Relaxed structures: In0.0625Ga0.9375As0.6875P0.3125/In0.5Ga0.5As0.125P0.875 on GaAs(001)

Each layer is strained to the substrate's lattice, and an alloy is one quasirandom cell.

A superlattice of the two layers (As18Ga32In16P30), relaxed in r2SCAN:
96
Lattice="7.9917 0 0 0 7.9917 0 0 0 33.8797" pbc="T T T"
Ga 0.013 4.025 0.724
Ga 3.977 4.01 0.809
In 0.057 7.956 0.775
Ga 3.929 7.967 0.834
As 1.971 4.007 2.205
As 6.016 4.031 2.161
As 5.918 7.963 2.23
P 2.069 7.977 2.277
Ga 6.032 2.013 3.549
Ga 1.964 1.96 3.571
Ga 2.004 6.029 3.616
Ga 5.989 5.984 3.63
As 4.008 1.998 4.919
P 7.983 1.983 4.907
P 4 5.999 4.934
P 7.988 6.009 4.926
Ga 3.996 4.042 6.242
Ga 7.99 3.995 6.212
Ga 7.944 0.001 6.257
Ga 4.044 7.952 6.292
As 2.003 4.003 7.614
As 5.987 4.004 7.625
As 1.989 7.989 7.636
P 6.002 7.987 7.643
Ga 2.01 2.012 9.015
Ga 5.978 1.961 8.99
Ga 2.003 5.985 9.025
Ga 5.987 6.035 9.001
As 3.996 1.981 10.439
As 7.986 2.078 10.37
As 7.986 5.92 10.378
As 3.998 6.016 10.443
Ga 4.003 3.996 11.826
In 0.039 0.002 11.893
Ga 3.954 0.006 11.893
Ga 7.983 4.001 11.854
As 2.015 4.004 13.249
P 2.093 0.001 13.332
As 5.902 0.008 13.344
As 5.976 3.999 13.266
Ga 1.998 1.968 14.639
Ga 6.001 2.018 14.706
Ga 2.041 6.034 14.659
Ga 5.964 5.986 14.7
P 0.026 2.011 15.95
P 0.014 5.992 15.908
P 3.994 6.05 16.038
As 3.973 1.949 16.085
In 0.041 4.024 17.487
Ga 4.016 7.93 17.463
In 7.974 7.977 17.451
In 3.967 4.06 17.589
P 5.89 7.976 18.868
P 6.028 3.998 19.004
As 2.098 7.893 18.958
P 1.973 4.102 19.115
In 2.021 1.994 20.49
In 5.958 1.951 20.45
Ga 2.021 6 20.492
In 5.972 6.029 20.47
P 3.893 5.989 21.937
P 0.104 6.097 21.852
P 7.977 1.888 21.956
P 3.999 2.004 22.038
In 0.03 4.025 23.31
Ga 3.962 4.019 23.297
Ga 0.04 7.955 23.291
Ga 3.964 7.97 23.276
P 5.988 7.896 24.533
P 2.012 0.004 24.646
P 5.874 4.093 24.649
P 2.116 3.984 24.761
Ga 2.041 1.954 26.037
In 5.967 1.964 26.02
Ga 2.072 6.03 25.989
Ga 5.911 6.032 25.963
As 7.979 5.989 27.26
P 0.112 2.005 27.377
P 4.001 6.107 27.369
P 3.898 1.879 27.485
In 3.971 4.028 28.82
In 7.989 0 28.881
In 0.045 3.999 28.91
Ga 3.994 7.953 28.854
P 5.881 0.002 30.263
P 5.967 3.979 30.324
P 2.047 4.101 30.433
As 2.1 7.875 30.396
In 5.927 1.979 31.834
In 5.945 5.997 31.811
In 2.042 2.032 31.852
Ga 2.047 5.94 31.88
P 0.087 5.91 33.183
P 7.98 2.079 33.288
P 3.909 5.99 33.347
P 3.985 1.987 33.447
